Relaxed crystal structures

Ge2TeS (P21/c), relaxed in r2SCAN+rVV10:
{"group": "P2_1/c", "cell": {"a": 7.692, "b": 4.591, "c": 11.41, "beta": 91.8}, "sites": [["Ge", "4e", 0.1442, 0.1036, 0.1289], ["Ge", "4e", 0.5979, 0.079, 0.1326], ["S", "4e", 0.3774, 0.4522, 0.1598], ["Te", "4e", 0.8662, 0.479, 0.1375]]}

Ga3MoTe5 (P312), relaxed in r2SCAN+rVV10:
{"group": "P312", "cell": {"a": 7.058, "c": 24.783}, "sites": [["Mo", "1a", 0, 0, 0], ["Mo", "3j", 0.5004, 0.4996, 0], ["Te", "2i", "2/3", "1/3", 0.073], ["Te", "6l", 0.1678, 0.3335, 0.0724], ["Te", "6l", 0.3343, 0.0009, 0.2292], ["Ga", "6l", 0.6667, -0.0004, 0.2799], ["Ga", "6l", 0.6667, -0.0003, 0.3778], ["Te", "6l", 0.3336, 0.0002, 0.4285]]}

PbGa3Te3I2 (P3m1), relaxed in r2SCAN+rVV10:
{"group": "P3m1", "cell": {"a": 4.166, "c": 40.311}, "sites": [["Te", "1b", "1/3", "2/3", 0], ["Ga", "1c", "2/3", "1/3", 0.0301], ["Ga", "1c", "2/3", "1/3", 0.0905], ["Te", "1b", "1/3", "2/3", 0.1206], ["Te", "1c", "2/3", "1/3", 0.2078], ["Ga", "1b", "1/3", "2/3", 0.2379], ["Ga", "1b", "1/3", "2/3", 0.2982], ["Te", "1c", "2/3", "1/3", 0.3283], ["Te", "1b", "1/3", "2/3", 0.4155], ["Ga", "1c", "2/3", "1/3", 0.4456], ["Ga", "1c", "2/3", "1/3", 0.506], ["Te", "1b", "1/3", "2/3", 0.536], ["I", "1a", 0, 0, 0.6212], ["Pb", "1b", "1/3", "2/3", 0.6732], ["I", "1c", "2/3", "1/3", 0.7252], ["I", "1a", 0, 0, 0.8098], ["Pb", "1b", "1/3", "2/3", 0.8618], ["I", "1c", "2/3", "1/3", 0.9137]]}

PbMgIn4Te4I4 (P3m1), relaxed in r2SCAN+rVV10:
{"group": "P3m1", "cell": {"a": 4.31, "c": 32.044}, "sites": [["Te", "1b", "1/3", "2/3", 0], ["In", "1c", "2/3", "1/3", 0.0431], ["In", "1c", "2/3", "1/3", 0.1298], ["Te", "1b", "1/3", "2/3", 0.1729], ["Te", "1c", "2/3", "1/3", 0.2788], ["In", "1b", "1/3", "2/3", 0.3219], ["In", "1b", "1/3", "2/3", 0.4086], ["Te", "1c", "2/3", "1/3", 0.4517], ["I", "1b", "1/3", "2/3", 0.5577], ["Pb", "1a", 0, 0, 0.6207], ["I", "1c", "2/3", "1/3", 0.6837], ["I", "1b", "1/3", "2/3", 0.7909], ["Mg", "1a", 0, 0, 0.8413], ["I", "1c", "2/3", "1/3", 0.8917]]}

In3SnTe3I2 (P3m1), relaxed in r2SCAN+rVV10:
{"group": "P3m1", "cell": {"a": 4.343, "c": 41.196}, "sites": [["Te", "1b", "1/3", "2/3", 0], ["In", "1c", "2/3", "1/3", 0.0331], ["In", "1c", "2/3", "1/3", 0.1006], ["Te", "1b", "1/3", "2/3", 0.1337], ["Te", "1c", "2/3", "1/3", 0.2159], ["In", "1b", "1/3", "2/3", 0.249], ["In", "1b", "1/3", "2/3", 0.3165], ["Te", "1c", "2/3", "1/3", 0.3496], ["Te", "1b", "1/3", "2/3", 0.4318], ["In", "1c", "2/3", "1/3", 0.4649], ["In", "1c", "2/3", "1/3", 0.5324], ["Te", "1b", "1/3", "2/3", 0.5655], ["I", "1c", "2/3", "1/3", 0.6476], ["Sn", "1a", 0, 0, 0.6945], ["I", "1b", "1/3", "2/3", 0.7414], ["I", "1a", 0, 0, 0.8237], ["Sn", "1b", "1/3", "2/3", 0.8706], ["I", "1c", "2/3", "1/3", 0.9176]]}

Mg3In6SnTe6I8 (P3m1), relaxed in r2SCAN+rVV10:
{"group": "P3m1", "cell": {"a": 4.272, "c": 54.501}, "sites": [["Te", "1b", "1/3", "2/3", 0], ["In", "1c", "2/3", "1/3", 0.0257], ["In", "1c", "2/3", "1/3", 0.0766], ["Te", "1b", "1/3", "2/3", 0.1023], ["Te", "1a", 0, 0, 0.1634], ["In", "1c", "2/3", "1/3", 0.1891], ["In", "1c", "2/3", "1/3", 0.24], ["Te", "1a", 0, 0, 0.2657], ["Te", "1b", "1/3", "2/3", 0.3268], ["In", "1c", "2/3", "1/3", 0.3525], ["In", "1c", "2/3", "1/3", 0.4034], ["Te", "1b", "1/3", "2/3", 0.4291], ["I", "1c", "2/3", "1/3", 0.493], ["Mg", "1a", 0, 0, 0.5229], ["I", "1b", "1/3", "2/3", 0.5528], ["I", "1c", "2/3", "1/3", 0.6161], ["Sn", "1a", 0, 0, 0.6522], ["I", "1b", "1/3", "2/3", 0.6884], ["I", "1a", 0, 0, 0.752], ["Mg", "1b", "1/3", "2/3", 0.7819], ["I", "1c", "2/3", "1/3", 0.8117], ["I", "1a", 0, 0, 0.8761], ["Mg", "1b", "1/3", "2/3", 0.9059], ["I", "1c", "2/3", "1/3", 0.9358]]}

MgIn4Sn2Te5I4 (P3m1), relaxed in r2SCAN+rVV10:
{"group": "P3m1", "cell": {"a": 4.327, "c": 35.511}, "sites": [["Te", "1b", "1/3", "2/3", 0], ["In", "1c", "2/3", "1/3", 0.0386], ["In", "1c", "2/3", "1/3", 0.1169], ["Te", "1b", "1/3", "2/3", 0.1554], ["Te", "1a", 0, 0, 0.2479], ["In", "1c", "2/3", "1/3", 0.2864], ["In", "1c", "2/3", "1/3", 0.3647], ["Te", "1a", 0, 0, 0.4034], ["I", "1c", "2/3", "1/3", 0.4981], ["Sn", "1b", "1/3", "2/3", 0.5528], ["Te", "1a", 0, 0, 0.6063], ["Sn", "1c", "2/3", "1/3", 0.6598], ["I", "1b", "1/3", "2/3", 0.7144], ["I", "1a", 0, 0, 0.8113], ["Mg", "1b", "1/3", "2/3", 0.8566], ["I", "1c", "2/3", "1/3", 0.9019]]}

MgIn4Sn2Te5I4 (P3m1), relaxed in r2SCAN:
{"group": "P3m1", "cell": {"a": 4.363, "c": 36.711}, "sites": [["Te", "1b", "1/3", "2/3", 0], ["In", "1c", "2/3", "1/3", 0.037], ["In", "1c", "2/3", "1/3", 0.1131], ["Te", "1b", "1/3", "2/3", 0.1501], ["Te", "1a", 0, 0, 0.2483], ["In", "1c", "2/3", "1/3", 0.2853], ["In", "1c", "2/3", "1/3", 0.3614], ["Te", "1a", 0, 0, 0.3984], ["I", "1c", "2/3", "1/3", 0.4982], ["Sn", "1b", "1/3", "2/3", 0.551], ["Te", "1a", 0, 0, 0.6029], ["Sn", "1c", "2/3", "1/3", 0.6549], ["I", "1b", "1/3", "2/3", 0.7077], ["I", "1a", 0, 0, 0.8096], ["Mg", "1b", "1/3", "2/3", 0.8533], ["I", "1c", "2/3", "1/3", 0.897]]}

MgGa4SnTe4I4 (P3m1), relaxed in r2SCAN:
{"group": "P3m1", "cell": {"a": 4.17, "c": 32.338}, "sites": [["Te", "1b", "1/3", "2/3", 0], ["Ga", "1c", "2/3", "1/3", 0.0377], ["Ga", "1c", "2/3", "1/3", 0.1131], ["Te", "1b", "1/3", "2/3", 0.1508], ["Te", "1a", 0, 0, 0.2666], ["Ga", "1c", "2/3", "1/3", 0.3043], ["Ga", "1c", "2/3", "1/3", 0.3798], ["Te", "1a", 0, 0, 0.4175], ["I", "1b", "1/3", "2/3", 0.5337], ["Sn", "1c", "2/3", "1/3", 0.5967], ["I", "1a", 0, 0, 0.6596], ["I", "1b", "1/3", "2/3", 0.777], ["Mg", "1a", 0, 0, 0.8288], ["I", "1c", "2/3", "1/3", 0.8804]]}

MgIn4SnTe4I3Br (P3m1), relaxed in r2SCAN:
{"group": "P3m1", "cell": {"a": 4.313, "c": 32.681}, "sites": [["Te", "1b", "1/3", "2/3", 0], ["In", "1c", "2/3", "1/3", 0.0424], ["In", "1c", "2/3", "1/3", 0.1278], ["Te", "1b", "1/3", "2/3", 0.1702], ["Te", "1a", 0, 0, 0.282], ["In", "1c", "2/3", "1/3", 0.3244], ["In", "1c", "2/3", "1/3", 0.4098], ["Te", "1a", 0, 0, 0.4522], ["I", "1b", "1/3", "2/3", 0.5649], ["Sn", "1c", "2/3", "1/3", 0.625], ["I", "1a", 0, 0, 0.685], ["Br", "1b", "1/3", "2/3", 0.7938], ["Mg", "1a", 0, 0, 0.8347], ["I", "1c", "2/3", "1/3", 0.8843]]}
